Relaxed point defects in YSc2N3 (C2/m)

Each is one defect in a periodic cell, named by the atoms that it adds and removes. Nearby atoms may have rearranged, and its site needn't be the most stable one. Unless it was free, the lattice is the bulk crystal's, which may come from another functional.

One N vacancy (N35Sc24Y12, charge +3), loosely relaxed in r2SCAN:
71
Lattice="8.525 -4.9239 0.0024 8.525 4.9239 0.0024 -3.7856 0 10.7056" pbc="T T T"
Sc 2.849 0.007 0.001
Sc 14.211 -0.005 0.028
Y 5.676 1.64 0.014
Y 8.53 3.281 0.019
N 6.63 -3.307 1.4
N 3.761 -1.6 1.401
N 1.004 0.026 1.384
N 6.735 -0.033 1.376
N 12.343 -0.004 1.39
N 9.454 1.537 1.374
N 3.724 1.602 1.381
N 6.601 3.343 1.364
Sc 1.901 -1.619 2.675
Sc 13.256 -1.619 2.683
Sc -0.934 0.006 2.669
Sc 4.738 -0.002 2.684
Sc 7.602 1.558 2.665
Sc 13.28 1.612 2.675
Sc 7.409 -1.635 2.788
Sc 10.534 0.133 2.783
Sc 1.988 1.451 2.775
N 8.56 -3.279 3.884
N 11.353 -1.616 3.887
N 8.507 -0.021 3.924
N 5.708 -1.599 3.954
N 2.806 -0.019 3.966
N 14.146 -0.004 3.983
N 5.714 1.585 3.952
N 11.395 1.594 3.964
N 8.576 3.334 3.98
Y 9.475 -1.651 5.319
Y 6.642 3.279 5.32
Y 6.636 -3.301 5.386
Y 3.799 -1.652 5.389
Sc 0.939 -0.042 5.393
Sc 6.628 0.013 5.404
Sc 12.355 0.007 5.396
Y 3.811 1.649 5.368
Y 9.462 1.647 5.361
N 4.703 -3.345 6.715
N 1.875 -1.585 6.737
N 7.554 -1.593 6.74
N -0.877 0.008 6.723
N 4.796 0.004 6.719
N 10.473 -0.005 6.762
N 1.883 1.601 6.758
N 7.547 1.58 6.751
N 4.702 3.323 6.755
Sc 5.691 -1.601 8.041
Sc 11.36 -1.612 8.006
Sc 2.81 0.004 8.004
Sc 8.546 0.011 8.001
Sc 0.013 1.599 8.007
Sc 5.708 1.649 7.998
Sc 11.346 1.598 8.019
Sc 5.71 4.909 8.024
Sc -0.002 -1.618 8.057
N 6.65 -3.313 9.331
N 9.483 -1.591 9.348
N 0.903 0.005 9.318
N 12.278 0.024 9.344
N 3.813 1.605 9.317
N 9.509 1.603 9.294
N 6.65 3.331 9.291
N 3.854 -1.578 9.352
N 6.544 -0.026 9.364
Sc 4.657 0.135 10.519
Y 4.7 -3.363 10.614
Y 7.678 -1.645 10.62
Y 1.901 -1.646 10.706
Y 7.584 1.64 10.702

One N vacancy (N35Sc24Y12, charge +1), relaxed in r2SCAN:
71
Lattice="8.525 -4.9239 0.0024 8.525 4.9239 0.0024 -3.7856 0 10.7056" pbc="T T T"
Sc 14.212 -0.002 0.019
Y 5.678 1.646 0.003
Y 8.529 3.283 0.008
N 6.611 -3.328 1.395
N 3.766 -1.604 1.394
N 1.003 0.007 1.389
N 6.692 -0.007 1.384
N 12.357 0.002 1.387
N 3.748 1.594 1.385
N 9.452 1.571 1.381
N 6.603 3.339 1.376
Sc 1.9 -1.622 2.674
Sc 7.505 -1.63 2.728
Sc 13.256 -1.622 2.68
Sc -0.94 -0.002 2.675
Sc 4.747 -0.003 2.677
Sc 10.479 0.059 2.718
Sc 1.939 1.52 2.729
Sc 7.588 1.58 2.67
Sc 13.273 1.611 2.67
N 8.55 -3.309 3.926
N 5.726 -1.594 3.947
N 11.396 -1.593 3.951
N 2.8 -0.002 3.959
N 8.48 -0.006 3.956
N 14.153 -0.006 3.976
N 5.711 1.592 3.959
N 11.388 1.582 3.961
N 8.562 3.327 3.967
Y 9.48 -1.65 5.332
Y 6.642 3.276 5.336
Y 6.634 -3.29 5.371
Y 3.799 -1.653 5.362
Sc 0.946 -0.02 5.38
Sc 6.636 0.002 5.369
Sc 12.329 -0.005 5.361
Y 3.8 1.644 5.36
Y 9.469 1.646 5.356
N 4.711 -3.332 6.733
N 1.87 -1.586 6.729
N 7.558 -1.595 6.742
N -0.884 0.003 6.728
N 4.796 0 6.733
N 1.872 1.594 6.745
N 7.548 1.585 6.748
N 10.471 -0.007 6.752
N 4.715 3.323 6.756
Sc 0.002 -1.617 8.041
Sc 5.685 -1.611 8.031
Sc 11.367 -1.605 8.019
Sc 2.828 0 8.016
Sc 8.541 0.005 8.013
Sc 0.008 1.611 8.022
Sc 5.698 1.629 8.006
Sc 11.367 1.61 8.03
Sc 5.696 4.916 8.03
N 6.66 -3.326 9.324
N 3.831 -1.594 9.316
N 9.489 -1.599 9.334
N 0.902 -0.002 9.315
N 6.564 -0.01 9.341
N 12.274 0.014 9.329
N 3.819 1.586 9.33
N 9.507 1.6 9.305
N 6.664 3.333 9.306
Sc 4.703 0.076 10.598
Y 4.726 -3.308 10.676
Y 1.908 -1.642 10.706
Y 7.619 -1.636 10.668
Sc -0.937 0.01 10.703
Y 7.583 1.646 10.702

One N vacancy (N35Sc24Y12, charge +2, atomic moments summing to 0.5 μB), loosely relaxed in r2SCAN:
71
Lattice="8.525 -4.9239 0.0024 8.525 4.9239 0.0024 -3.7856 0 10.7056" pbc="T T T"
Sc 2.846 0.006 0.002
Sc 14.213 -0.007 0.022
Y 5.681 1.645 0.004
Y 8.527 3.279 0.017
N 6.617 -3.318 1.396
N 3.764 -1.604 1.4
N 1.002 0.015 1.386
N 6.71 -0.02 1.377
N 12.351 -0.001 1.388
N 3.742 1.599 1.383
N 9.457 1.56 1.381
N 6.598 3.343 1.375
Sc 1.897 -1.618 2.671
Sc 13.255 -1.618 2.687
Sc -0.934 0.004 2.672
Sc 4.744 -0.001 2.678
Sc 1.961 1.489 2.749
Sc 7.599 1.567 2.663
Sc 13.277 1.609 2.668
Sc 7.461 -1.633 2.753
Sc 10.509 0.089 2.751
N 8.555 -3.292 3.908
N 5.719 -1.599 3.944
N 11.374 -1.602 3.928
N 8.492 -0.013 3.941
N 2.806 -0.011 3.956
N 14.151 -0.002 3.982
N 5.715 1.588 3.955
N 11.39 1.588 3.956
N 8.568 3.33 3.979
Y 9.472 -1.649 5.328
Y 6.637 3.277 5.324
Y 6.637 -3.293 5.375
Y 3.801 -1.653 5.377
Sc 0.946 -0.027 5.384
Sc 6.633 0.004 5.38
Sc 12.342 -0.001 5.375
Y 3.807 1.645 5.361
Y 9.467 1.64 5.353
N 4.708 -3.338 6.723
N 1.87 -1.587 6.73
N 7.551 -1.594 6.743
N -0.879 0.004 6.72
N 4.797 0.002 6.724
N 7.548 1.582 6.746
N 10.474 -0.004 6.757
N 1.881 1.597 6.753
N 4.706 3.322 6.755
Sc 5.687 -1.604 8.04
Sc 11.36 -1.602 8.018
Sc 2.818 -0.001 8.009
Sc 8.546 0.006 8.006
Sc 0.012 1.606 8.013
Sc 5.705 1.639 8.002
Sc 11.357 1.603 8.028
Sc 5.702 4.911 8.03
Sc -0.003 -1.618 8.051
N 6.657 -3.324 9.328
N 3.84 -1.584 9.338
N 9.481 -1.598 9.344
N 0.899 0.002 9.317
N 12.283 0.018 9.34
N 3.82 1.592 9.326
N 9.505 1.602 9.3
N 6.656 3.332 9.299
N 6.557 -0.015 9.35
Sc 4.684 0.103 10.56
Y 4.716 -3.323 10.651
Y 1.901 -1.643 10.706
Y 7.636 -1.64 10.653
Y 7.58 1.645 10.706

One Y vacancy (N36Sc24Y11, charge -3), relaxed in r2SCAN:
71
Lattice="8.525 -4.9239 0.0024 8.525 4.9239 0.0024 -3.7856 0 10.7056" pbc="T T T"
Y 5.804 -1.717 0.005
Sc 8.533 -0.038 0.005
Sc 14.239 0.011 0.019
Y 11.367 1.643 0.009
N 3.793 -1.618 1.398
N 6.697 -0.014 1.366
N 12.351 -0.012 1.386
N 3.745 1.582 1.377
N 9.452 1.616 1.388
N 6.606 3.355 1.363
N 6.505 -3.355 1.479
N 9.489 -1.504 1.486
N 1.062 -0.078 1.473
Sc 7.605 -4.865 2.603
Sc 10.358 -3.333 2.596
Sc 7.628 -1.654 2.625
Sc 1.894 -1.613 2.67
Sc 13.248 -1.603 2.672
Sc 4.743 -0.018 2.667
Sc 10.414 -0.002 2.674
Sc 7.599 1.621 2.686
Sc 13.265 1.619 2.672
N 8.54 -3.318 3.924
N 5.711 1.606 3.931
N 5.709 -1.581 3.991
N 11.431 -1.57 3.987
N 2.811 -0.006 3.979
N 8.467 0.016 3.971
N 14.141 -0.011 4.002
N 11.408 1.588 4.031
N 8.542 3.295 3.964
Y 9.483 -1.645 5.349
Sc 12.31 -0.006 5.334
Y 3.788 1.64 5.335
Y 6.638 3.287 5.347
Y 6.633 -3.282 5.353
Y 3.792 -1.644 5.367
Sc 0.963 -0.01 5.367
Sc 6.635 -0.024 5.367
Y 9.481 1.643 5.373
N 1.843 -1.573 6.71
N 7.566 -1.578 6.706
N -0.877 -0.005 6.708
N 4.813 0.023 6.724
N 10.456 -0.01 6.733
N 1.862 1.59 6.678
N 4.73 3.301 6.748
N 4.729 -3.319 6.781
N 7.555 1.601 6.774
Sc 0.022 -1.614 8.039
Sc 11.381 -1.615 8.031
Sc 2.85 -0.002 8.042
Sc 8.535 -0.023 8.041
Sc 0.006 1.604 8.036
Sc 5.671 1.615 8.021
Sc 5.67 -4.882 8.091
Sc 2.915 -3.341 8.114
Sc 5.644 -1.673 8.101
N 6.762 -3.344 9.225
N 3.783 -1.51 9.211
N 12.204 -0.08 9.236
N 9.478 -1.613 9.313
N 0.924 -0.011 9.315
N 6.568 -0.017 9.344
N 3.815 1.612 9.319
N 9.519 1.594 9.324
N 6.672 3.354 9.337
Y 7.479 -1.709 10.704
Sc -0.975 0.019 10.69
Y 1.901 1.645 10.701
Y 4.743 3.395 10.704

One Sc vacancy (N36Sc23Y12, charge -3), relaxed in r2SCAN:
71
Lattice="8.525 -4.9239 0.0024 8.525 4.9239 0.0024 -3.7856 0 10.7056" pbc="T T T"
Y 8.52 -3.216 0.002
Y 5.727 -1.618 0.001
Sc 2.834 -0.003 0.027
Y 5.732 1.612 0.002
N 6.607 -3.313 1.375
N 3.764 -1.596 1.377
N 1.001 0.003 1.364
N 12.352 -0.003 1.388
N 3.761 1.597 1.384
N 6.607 3.311 1.377
N 6.524 -0.005 1.524
N 9.528 1.728 1.55
N 9.526 -1.731 1.552
Sc 7.59 -1.57 2.636
Sc 10.373 0.004 2.639
Sc 7.592 1.59 2.648
Sc 1.884 -1.622 2.678
Sc 13.256 -1.612 2.674
Sc -0.939 -0.001 2.682
Sc 4.741 0.006 2.676
Sc 1.888 1.617 2.668
Sc 13.253 1.615 2.673
N 8.464 -0.002 3.95
N 14.174 0.001 3.932
N 8.536 -3.367 3.987
N 5.702 -1.609 3.999
N 11.43 -1.591 3.994
N 2.789 -0.003 4.033
N 5.702 1.606 3.999
N 11.427 1.6 3.986
N 8.538 3.351 3.971
Y 6.63 -3.276 5.347
Y 9.476 -1.651 5.347
Y 3.788 -1.649 5.352
Sc 0.96 0.004 5.353
Sc 6.63 -0.001 5.353
Sc 12.301 -0.005 5.354
Y 9.473 1.648 5.356
Y 3.784 1.651 5.361
Y 6.631 3.275 5.36
N 4.723 -3.354 6.735
N 1.835 -1.602 6.721
N 7.558 -1.607 6.709
N 10.472 0.001 6.674
N 1.83 1.59 6.713
N 7.559 1.608 6.708
N 4.725 3.365 6.721
N -0.913 -0.002 6.775
N 4.797 0 6.758
Sc 0.007 -1.616 8.033
Sc 11.372 -1.617 8.039
Sc 8.52 -0.006 8.031
Sc 14.2 0 8.025
Sc 0.005 1.61 8.034
Sc 11.378 1.622 8.029
Sc 5.669 -1.589 8.059
Sc 2.889 -0.005 8.067
Sc 5.67 1.571 8.071
N 3.732 -1.729 9.158
N 6.737 0.003 9.183
N 3.735 1.73 9.155
N 6.654 -3.313 9.33
N 9.499 -1.598 9.323
N 0.908 0.002 9.319
N 12.26 -0.004 9.344
N 9.496 1.594 9.33
N 6.654 3.311 9.332
Y 7.529 -1.613 10.705
Sc 10.427 0.003 10.68
Y 7.534 1.617 10.706
Y 4.741 3.215 10.705

One interstitial N atom (N37Sc24Y12, charge +1, atomic moments summing to 1.4 μB), loosely relaxed in r2SCAN:
73
Lattice="8.525 -4.9239 0.0024 8.525 4.9239 0.0024 -3.7856 0 10.7056" pbc="T T T"
Y 8.531 -3.265 0.027
Sc 2.83 0.025 0.018
Sc 8.523 0.003 0.028
Sc 14.187 -0.003 0.032
Y 5.666 1.664 0.018
Y 11.359 1.657 0.023
Y 8.522 3.276 0.025
N 6.582 -3.311 1.404
N 3.752 -1.569 1.4
N 9.442 -1.566 1.412
N 1.002 0.02 1.378
N 6.667 0.023 1.4
N 12.351 0.02 1.409
N 3.745 1.613 1.395
N 9.442 1.606 1.413
N 6.584 3.347 1.401
Sc 10.421 -3.245 2.641
Sc 1.878 -1.584 2.669
Sc 7.556 -1.586 2.68
Sc 13.241 -1.592 2.696
Sc 4.729 0.025 2.678
Sc 10.414 0.026 2.684
Sc 16.038 0.027 2.65
Sc 7.555 1.646 2.678
Sc 13.241 1.642 2.68
N 8.497 -3.239 3.92
N 2.754 0.051 3.939
N 8.523 3.385 3.932
N 5.674 -1.558 3.99
N 11.383 -1.564 3.967
N 14.132 0.028 3.969
N 8.452 0.055 3.992
N 5.699 1.62 3.972
N 11.374 1.633 3.999
Sc 0.836 0.181 5.115
Y 3.794 -1.617 5.336
Y 9.448 1.651 5.34
Y 6.593 -3.24 5.366
Y 9.454 -1.594 5.364
Sc 6.613 0.026 5.36
Sc 12.305 0.014 5.369
Y 3.77 1.671 5.355
Y 6.613 3.314 5.358
N 1.578 -1.131 6.425
N 7.529 -1.559 6.745
N -0.964 0.051 6.75
N 4.71 -3.34 6.764
N 4.751 0.014 6.763
N 10.478 -0.009 6.761
N 7.558 1.638 6.761
N 1.863 1.678 6.752
N 4.707 3.332 6.756
N 2.117 -1.968 7.162
Sc -2.82 0.008 8.034
Sc 8.521 0.014 8.048
Sc -0.003 1.635 8.019
Sc 5.684 1.635 8.034
Sc 2.831 3.271 8.038
Sc -0.095 -1.585 8.077
Sc 5.674 -1.603 8.056
Sc 2.89 0.082 8.092
Sc 11.461 1.411 8.144
N 6.659 -3.317 9.331
N 9.491 -1.589 9.333
N 0.897 0.005 9.299
N 6.576 0.022 9.325
N 3.807 1.595 9.321
N 6.669 3.34 9.318
N 3.858 -1.563 9.381
N 12.287 -0.049 9.381
N 9.493 1.552 9.373
Y 1.889 -1.64 10.695
Y 7.573 -1.626 10.697

One interstitial N atom (N37Sc24Y12, charge +3), loosely relaxed in r2SCAN:
73
Lattice="8.525 -4.9239 0.0024 8.525 4.9239 0.0024 -3.7856 0 10.7056" pbc="T T T"
Y 11.303 -1.643 0.048
Y 5.72 1.585 0.051
Sc 14.31 0.162 0.249
N 9.462 -1.575 1.346
N 6.688 0.025 1.341
N 3.774 1.616 1.343
N 6.643 -3.255 1.415
N 3.766 -1.592 1.378
N 1.008 0.011 1.362
N 12.398 0.022 1.377
N 9.443 1.597 1.368
N 6.592 3.363 1.367
Sc 1.9 -1.614 2.638
Sc 4.717 -3.263 2.696
Sc 7.59 -1.612 2.67
Sc 13.249 -1.609 2.667
Sc -0.884 0.011 2.694
Sc 4.72 -0.01 2.658
Sc 10.408 0.005 2.67
Sc 1.9 1.602 2.67
Sc 7.609 1.595 2.668
N 8.553 -3.321 3.924
N 5.715 -1.582 3.935
N 11.397 -1.591 3.932
N 2.787 0 3.937
N 8.478 0.006 3.931
N 5.713 1.578 3.932
N 11.4 1.59 3.937
N 8.556 3.327 3.923
N 14.151 0 3.958
Y 6.606 -3.288 5.307
Y 9.477 -1.654 5.35
Sc 0.965 -0.038 5.303
Sc 6.605 -0.004 5.287
Sc 12.316 0.012 5.294
Y 3.788 1.626 5.302
Y 9.488 1.645 5.317
Y 6.623 3.261 5.289
Y 3.788 -1.649 5.356
N 4.709 -3.339 6.719
N 1.861 -1.59 6.698
N 7.543 -1.59 6.708
N -0.93 -0.068 6.665
N 4.791 0.001 6.707
N 10.459 -0.015 6.738
N 1.873 1.571 6.702
N 7.55 1.595 6.721
N 4.712 3.312 6.723
Sc 8.419 0.11 7.905
Sc -0.103 1.382 7.887
Sc 2.989 3.29 7.911
Sc 5.673 -1.614 8
Sc 2.849 -0.013 8.007
Sc 5.674 1.602 8.005
Sc 11.365 1.588 8.009
Sc 8.514 3.263 7.996
Sc 5.67 4.899 7.99
N 9.282 -1.947 8.852
N 6.664 -3.341 9.283
N 3.828 -1.579 9.297
N 0.888 -0.001 9.283
N 6.613 -0.01 9.284
N 12.291 0.015 9.292
N 3.792 1.634 9.27
N 9.493 1.617 9.285
N 6.662 3.322 9.281
N 9.763 -1.154 9.588
Y 4.757 -3.265 10.687
Y 1.905 -1.623 10.682
Sc -0.951 -0.012 10.686
Sc 4.743 0 10.683
Y 7.576 1.645 10.686
Y 4.749 3.281 10.688

One interstitial N atom (N37Sc24Y12, charge -1), loosely relaxed in r2SCAN:
73
Lattice="8.525 -4.9239 0.0024 8.525 4.9239 0.0024 -3.7856 0 10.7056" pbc="T T T"
Y 8.55 -3.268 0.006
Y 5.694 1.658 0.001
N 6.602 -3.311 1.378
N 3.784 -1.575 1.373
N 9.48 -1.559 1.396
N 1.035 0.019 1.358
N 6.699 0.025 1.358
N 12.359 0.016 1.415
N 3.778 1.627 1.356
N 9.474 1.614 1.414
N 6.605 3.333 1.379
Sc 7.551 -4.901 2.644
Sc 10.439 -3.267 2.637
Sc 1.9 -1.576 2.645
Sc 4.735 -3.279 2.671
Sc 7.585 -1.583 2.673
Sc 13.267 -1.586 2.667
Sc 4.727 0.017 2.676
Sc 10.434 0.037 2.661
Sc 7.598 1.654 2.673
N 8.515 -3.224 3.88
N 14.161 0.032 3.948
N 2.809 0.077 3.881
N 8.522 3.38 3.875
N 11.415 -1.562 3.965
N 5.694 -1.546 3.962
N 8.467 0.057 3.982
N 5.715 1.62 3.964
N 11.405 1.633 3.993
Sc 0.865 0.165 5.153
Y 9.487 -1.584 5.345
Sc 6.642 0.032 5.329
Y 3.785 1.668 5.335
Y 6.641 3.311 5.334
Y 6.603 -3.233 5.354
Y 3.757 -1.623 5.382
Sc 12.325 0.007 5.354
Y 9.5 1.697 5.374
N 1.627 -1.111 6.356
N 7.555 -1.556 6.727
N 4.771 0.009 6.748
N 10.513 -0.032 6.742
N -0.964 0.073 6.712
N 7.588 1.644 6.736
N 1.879 1.718 6.734
N 4.746 3.32 6.737
N 4.759 -3.354 6.761
N 2.122 -2.013 7.166
Sc 8.545 -3.272 8.002
Sc 0.029 -1.563 7.983
Sc 5.701 -1.595 8.036
Sc -2.783 0.01 8.002
Sc 2.863 0.024 8.018
Sc 8.55 0.015 8.042
Sc 5.704 1.634 8.013
Sc 2.849 3.273 8.009
Sc 11.474 1.44 8.111
N 6.689 -3.316 9.324
N 9.507 -1.604 9.3
N 0.927 0.005 9.268
N 6.613 0.023 9.298
N 3.835 1.589 9.3
N 6.703 3.338 9.305
N 3.92 -1.571 9.403
N 12.312 -0.06 9.382
N 9.518 1.502 9.412
Y 1.926 -1.643 10.679
Y 7.601 -1.623 10.695
Sc -0.931 0.021 10.681
Sc 4.744 -0.001 10.701
Sc 10.433 0.006 10.705
Y 7.605 1.664 10.686
Y 4.767 3.277 10.69

One interstitial N atom (N37Sc24Y12, charge +2, atomic moments summing to 0.7 μB), loosely relaxed in r2SCAN:
73
Lattice="8.525 -4.9239 0.0024 8.525 4.9239 0.0024 -3.7856 0 10.7056" pbc="T T T"
Y 11.31 -1.638 0.043
Y 5.7 1.62 0.012
Sc 14.312 0.15 0.243
N 9.461 -1.575 1.345
N 6.688 0.037 1.337
N 3.764 1.612 1.331
N 6.643 -3.261 1.41
N 3.764 -1.586 1.369
N 1.01 0.014 1.368
N 12.4 0.022 1.367
N 9.447 1.595 1.366
N 6.624 3.365 1.394
Sc 1.904 -1.62 2.636
Sc 4.724 -3.259 2.694
Sc 7.584 -1.612 2.663
Sc 13.265 -1.612 2.668
Sc -0.892 0.001 2.688
Sc 4.731 0.001 2.655
Sc 10.402 0.006 2.673
Sc 1.901 1.611 2.675
Sc 7.59 1.612 2.658
N 8.558 -3.329 3.93
N 5.703 -1.585 3.915
N 11.397 -1.589 3.931
N 2.79 0 3.933
N 8.482 0.005 3.931
N 5.698 1.591 3.92
N 11.4 1.59 3.936
N 8.566 3.334 3.94
N 14.14 -0.002 3.956
Y 6.609 -3.284 5.309
Sc 0.964 -0.04 5.304
Sc 6.618 -0.015 5.312
Sc 12.316 0.009 5.299
Y 3.789 1.631 5.306
Y 9.485 1.643 5.319
Y 6.627 3.255 5.303
Y 3.786 -1.651 5.352
Y 9.469 -1.66 5.351
N 4.702 -3.341 6.716
N 1.868 -1.596 6.7
N 7.504 -1.578 6.657
N -0.929 -0.058 6.664
N 4.78 0.004 6.713
N 10.46 -0.018 6.748
N 1.869 1.574 6.709
N 7.552 1.573 6.72
N 4.707 3.318 6.723
Sc 8.453 0.074 7.939
Sc -0.09 1.379 7.898
Sc 2.976 3.293 7.919
Sc 5.687 -1.621 7.99
Sc 2.847 -0.013 8.006
Sc 5.685 1.6 8.005
Sc 11.358 1.6 8.019
Sc 8.53 3.249 8.011
Sc 5.671 4.898 7.993
N 9.269 -1.967 8.867
N 6.663 -3.336 9.277
N 3.833 -1.58 9.298
N 0.881 -0.023 9.282
N 6.613 -0.011 9.283
N 12.285 0.013 9.299
N 3.799 1.624 9.276
N 9.49 1.66 9.276
N 6.652 3.319 9.276
N 9.767 -1.159 9.606
Y 4.757 -3.264 10.685
Y 1.901 -1.616 10.67
Sc -0.946 -0.013 10.685
Sc 4.736 0.009 10.683
Y 7.587 1.646 10.684
Y 4.751 3.283 10.693

One interstitial Y atom (N36Sc24Y13, charge +3), loosely relaxed in r2SCAN:
73
Lattice="8.525 -4.9239 0.0024 8.525 4.9239 0.0024 -3.7856 0 10.7056" pbc="T T T"
Y 8.517 -3.288 0.01
Y 5.687 -1.651 0.014
Sc 2.839 -0.002 0.034
Sc 14.198 -0.005 0.003
Y 5.683 1.645 0.002
Y 8.518 3.282 0.015
Y 11.345 -1.599 0.081
Sc 8.565 0.001 0.115
Y 11.342 1.595 0.088
N 1.02 0.002 1.347
N 6.581 -3.335 1.382
N 3.762 -1.606 1.388
N 9.441 -1.59 1.422
N 6.681 0 1.383
N 12.366 0.001 1.411
N 3.766 1.603 1.392
N 9.443 1.587 1.418
N 6.581 3.335 1.378
Sc 10.456 -3.253 2.581
Sc 15.994 0.004 2.593
Sc 10.448 3.265 2.598
Sc 7.561 -1.601 2.676
Sc 13.253 -1.607 2.688
Sc 4.748 0.005 2.665
Sc 10.425 0.003 2.731
Sc 7.564 1.609 2.679
Sc 13.257 1.608 2.685
N 8.532 -3.308 3.883
N 2.787 -0.003 3.91
N 8.539 3.317 3.891
N 5.714 -1.582 3.973
N 11.39 -1.597 3.962
N 8.469 0.004 3.991
N 14.161 -0.002 3.959
N 5.718 1.588 3.97
N 11.392 1.597 3.961
Sc 0.91 0.019 4.758
Y 6.61 -3.273 5.335
Y 3.798 -1.651 5.336
Y 9.476 -1.626 5.343
Sc 6.626 0.005 5.317
Sc 12.32 0.006 5.345
Y 9.481 1.638 5.346
Y 3.797 1.658 5.336
Y 6.613 3.286 5.345
N 4.714 -3.338 6.741
N -1.046 0.013 6.707
N 10.475 -0.002 6.741
N 1.96 1.76 6.741
N 4.714 3.327 6.747
N 1.976 -1.767 6.76
N 7.542 -1.579 6.777
N 4.825 0.001 6.763
N 7.546 1.582 6.78
Y 0.971 -0.009 7.302
Sc 11.389 -1.58 8.008
Sc 8.528 -0.003 8.043
Sc 14.185 -0.001 8.01
Sc 11.398 1.57 8.011
Sc 5.702 -1.62 8.065
Sc 5.701 1.629 8.061
Sc 8.328 -2.929 8.178
Sc 3.308 -0.01 8.185
Sc 8.334 2.918 8.208
N 6.638 -3.271 9.329
N 9.455 -1.57 9.342
N 6.591 -0.003 9.345
N 12.262 -0.001 9.333
N 9.46 1.561 9.342
N 6.633 3.27 9.328
N 3.875 -1.59 9.357
N 0.847 -0.007 9.423
N 3.872 1.586 9.354

One interstitial Sc atom (N36Sc25Y12, charge +3), loosely relaxed in r2SCAN:
73
Lattice="8.525 -4.9239 0.0024 8.525 4.9239 0.0024 -3.7856 0 10.7056" pbc="T T T"
Y 8.517 -3.287 0.011
Y 5.685 -1.648 0.005
Sc 2.836 -0.003 0.023
Sc 14.199 -0.005 0.01
Y 8.518 3.28 0.016
Y 11.348 -1.606 0.079
Sc 8.562 0 0.106
Y 11.346 1.601 0.083
N 1.022 0.002 1.339
N 6.581 -3.331 1.379
N 3.766 -1.598 1.379
N 9.439 -1.59 1.419
N 6.677 -0.001 1.381
N 12.368 0.002 1.411
N 3.769 1.596 1.385
N 9.442 1.588 1.414
N 6.581 3.333 1.375
Sc 10.452 -3.263 2.589
Sc 16.007 0.002 2.602
Sc 10.445 3.272 2.604
Sc 7.561 -1.602 2.678
Sc 13.256 -1.61 2.692
Sc 4.746 0.004 2.664
Sc 10.425 0.002 2.732
Sc 7.564 1.609 2.68
Sc 13.259 1.609 2.689
N 8.538 -3.318 3.892
N 2.784 -0.004 3.911
N 8.543 3.323 3.893
N 5.713 -1.587 3.981
N 11.39 -1.601 3.969
N 8.471 0.002 3.996
N 14.165 -0.002 3.966
N 5.716 1.593 3.977
N 11.391 1.602 3.967
Sc 0.918 0.014 4.821
Y 6.619 -3.277 5.341
Y 3.792 -1.643 5.341
Y 9.474 -1.635 5.346
Sc 6.626 0.004 5.323
Y 3.791 1.65 5.341
Y 9.477 1.646 5.349
Sc 12.319 0.005 5.354
Y 6.622 3.287 5.351
N 4.711 -3.336 6.739
N -0.945 0.01 6.724
N 10.474 -0.001 6.74
N 4.712 3.326 6.745
N 1.92 -1.671 6.772
N 7.545 -1.583 6.775
N 4.821 0.001 6.763
N 7.547 1.583 6.777
N 1.91 1.669 6.758
Sc 0.967 -0.005 7.319
Sc 11.384 -1.586 8.018
Sc 8.526 -0.002 8.046
Sc 14.19 -0.001 8.02
Sc 11.394 1.576 8.02
Sc 5.701 -1.617 8.064
Sc 5.701 1.625 8.06
Sc 8.344 -2.96 8.162
Sc 3.265 -0.01 8.168
Sc 8.35 2.951 8.186
N 6.641 -3.281 9.324
N 3.866 -1.594 9.344
N 9.46 -1.573 9.336
N 0.863 -0.004 9.337
N 6.589 -0.002 9.348
N 12.264 0.001 9.319
N 3.864 1.592 9.342
N 9.465 1.569 9.333
N 6.636 3.282 9.321
Y 1.897 1.641 10.699

N in place of one Y atom (N37Sc24Y11, charge -2), loosely relaxed in r2SCAN:
72
Lattice="8.525 -4.9239 0.0024 8.525 4.9239 0.0024 -3.7856 0 10.7056" pbc="T T T"
Y 5.825 -1.712 0.017
Y 11.239 -1.701 0.023
Sc 2.837 0.021 0.025
Y 5.696 1.656 0.002
Y 11.359 1.669 0.024
Y 8.547 3.375 0.04
Sc 14.101 0.013 0.182
N 3.802 -1.595 1.412
N 6.701 0.003 1.392
N 12.354 0 1.397
N 3.76 1.592 1.395
N 9.463 1.646 1.406
N 6.605 3.381 1.363
N 6.483 -3.361 1.498
N 9.502 -1.504 1.514
N 1.098 -0.066 1.518
Sc 7.629 -4.857 2.615
Sc 10.378 -3.318 2.614
Sc 7.647 -1.624 2.628
Sc 4.728 -3.273 2.716
Sc 1.904 -1.613 2.695
Sc 13.246 -1.618 2.721
Sc 4.765 -0.011 2.671
Sc 10.411 0.015 2.7
Sc 7.611 1.624 2.701
N 8.554 -3.319 3.947
N 5.719 1.631 3.936
N 5.713 -1.585 3.993
N 11.439 -1.56 3.991
N 2.81 0.004 4.02
N 8.477 0.031 3.965
N 14.138 0.004 4.023
N 11.419 1.604 4.038
N 8.552 3.326 3.984
Y 6.65 -3.255 5.335
Sc 0.977 0.009 5.339
Y 3.804 1.643 5.335
Y 6.654 3.292 5.34
Y 3.804 -1.627 5.373
Y 9.488 -1.624 5.35
Sc 6.647 -0.008 5.396
Sc 12.32 0.007 5.364
Y 9.496 1.652 5.386
N 1.863 -1.577 6.745
N 7.575 -1.564 6.712
N -0.878 0.009 6.733
N 4.832 0.038 6.72
N 10.454 -0.009 6.723
N 1.878 1.613 6.693
N 4.732 -3.314 6.821
N 7.561 1.611 6.774
N 4.726 3.335 6.784
Sc 2.858 0.009 8.047
Sc -2.668 0.05 7.998
Sc 0.04 1.622 8.038
Sc 5.687 1.636 8.027
Sc 2.808 3.215 7.965
Sc 2.888 -3.255 8.072
Sc 0.056 -1.616 8.058
Sc 5.658 -1.645 8.099
Sc 8.548 -0.003 8.05
N 12.144 -0.174 9.137
N 6.785 -3.334 9.214
N 3.825 -1.405 9.238
N 9.507 -1.592 9.319
N 0.933 -0.001 9.318
N 3.826 1.616 9.322
N 9.529 1.604 9.332
N 6.669 3.38 9.346
N 6.589 0.007 9.351
N 4.059 -4.194 9.89
Sc 4.74 -0.004 10.676
